Relaxed surfaces of Ti2NbZn (Fm-3m)

Miller indices refer to the conventional cell with roughly a = 6.4 Å. A slab's termination, or an adsorbate's site, needn't be the most stable one. Unless it was free, the lattice is the bulk crystal's, which may come from another functional.

A (110) slab (5 Nb, 10 Ti and 5 Zn atoms, net moment 1.3 μB), relaxed in r2SCAN+rVV10:
20
Lattice="4.4985 0 0 0 6.3618 0 0 0 23.777" pbc="T T F"
Ti 2.249 1.599 7.43
Ti 2.249 4.808 7.401
Nb 0 0.005 7.451
Zn 0 3.188 7.505
Nb 2.249 3.167 9.55
Ti 0 4.812 9.648
Zn 2.249 6.359 9.639
Ti 0 1.54 9.652
Ti 2.249 1.588 11.888
Zn 0 3.169 11.888
Ti 2.249 4.738 11.888
Nb 0 6.347 11.888
Ti 0 1.54 14.125
Ti 0 4.812 14.129
Zn 2.249 6.359 14.138
Nb 2.249 3.167 14.227
Nb 0 0.005 16.326
Ti 2.249 1.599 16.347
Zn 0 3.188 16.272
Ti 2.249 4.808 16.376

A (100) slab (4 Nb, 8 Ti and 4 Zn atoms, net moment 1.1 μB), relaxed in r2SCAN+rVV10 with the first 8 atoms held:
16
Lattice="4.4985 0 0 0 4.4985 0 0 0 25.9132" pbc="T T F"
Ti 2.249 0 10.571
Ti 0 2.249 10.571
Nb 0 0 12.161
Zn 2.249 2.249 12.161
Ti 2.249 0 13.752
Ti 0 2.249 13.752
Zn 0 0 15.342
Nb 2.249 2.249 15.342
Ti 2.249 0 7.467
Ti 0 2.249 7.467
Nb 2.249 2.249 8.87
Zn 0 0 8.994
Ti 2.249 0 16.947
Ti 0 2.249 16.947
Nb 0 0 18.546
Zn 2.249 2.249 18.481

A (111) slab (6 Nb, 12 Ti and 6 Zn atoms), relaxed in r2SCAN+rVV10:
24
Lattice="4.4985 0 0 0 7.7916 0 0 0 25.799" pbc="T T F"
Zn 0 2.613 7.673
Ti 2.249 1.115 8.233
Ti 0 5.334 8.269
Nb 2.249 3.85 9.107
Nb 0 0.063 9.316
Ti 2.249 6.457 10.105
Ti 0 2.627 10.213
Zn 2.249 1.285 11.036
Zn 0 5.218 11.013
Ti 0 0.009 12.023
Ti 2.249 3.895 11.964
Nb 0 2.597 12.899
Nb 2.249 6.493 12.9
Ti 2.249 1.3 13.835
Ti 0 5.186 13.776
Zn 2.249 3.909 14.762
Zn 0 7.768 14.786
Ti 0 2.567 15.585
Ti 2.249 6.529 15.695
Nb 0 5.131 16.483
Nb 2.249 1.344 16.693
Ti 0 7.652 17.529
Ti 2.249 4.08 17.565
Zn 0 2.581 18.125

A (331) slab (14 Nb, 28 Ti and 14 Zn atoms), relaxed in r2SCAN+rVV10:
56
Lattice="8.997 0 0 2.2492 9.8042 0 0 0 24.9965" pbc="T T F"
Zn 4.497 2.951 7.648
Ti 2.098 1.621 7.781
Ti 6.903 1.631 7.783
Nb 4.501 0.147 8.202
Nb 2.246 9.777 8.281
Ti 4.537 8.278 8.504
Ti 8.957 8.281 8.486
Zn 6.759 6.734 8.972
Zn 2.235 6.772 8.956
Ti 9.006 5.139 9.119
Ti 4.487 5.248 9.156
Nb 6.705 3.647 9.547
Nb 2.289 3.638 9.551
Ti 8.998 2.123 9.971
Ti 4.496 2.088 10.063
Zn 2.244 0.538 10.288
Zn 6.752 0.541 10.285
Ti 6.753 8.826 10.648
Ti 2.245 8.828 10.694
Nb 4.505 7.206 11.001
Nb 8.992 7.18 10.956
Ti 2.241 5.611 11.381
Ti 6.756 5.604 11.401
Zn 4.498 4.18 11.785
Zn 8.998 4.158 11.778
Ti 2.249 2.578 12.136
Ti 6.748 2.589 12.139
Nb 4.505 0.998 12.533
Nb 8.99 1.065 12.463
Ti 4.499 9.29 12.861
Ti 8.997 9.279 12.857
Zn 2.25 7.688 13.211
Zn 6.746 7.711 13.218
Ti 4.507 6.257 13.617
Ti 8.988 6.264 13.595
Nb 2.242 4.662 13.996
Nb 6.753 4.688 14.041
Ti 4.502 3.04 14.302
Ti 8.992 3.043 14.347
Zn 2.253 1.526 14.708
Zn 6.743 1.523 14.711
Ti 2.251 9.779 14.933
Ti 6.747 9.745 15.024
Nb 4.459 8.231 15.447
Nb 9.039 8.221 15.451
Ti 2.261 6.622 15.84
Ti 6.738 6.729 15.877
Zn 4.512 5.096 16.042
Zn 8.987 5.134 16.024
Ti 2.21 3.591 16.493
Ti 6.789 3.588 16.511
Nb 4.502 2.092 16.714
Nb 8.995 1.916 16.793
Ti 2.401 0.444 17.217
Ti 6.592 0.433 17.213
Zn 2.251 8.919 17.35
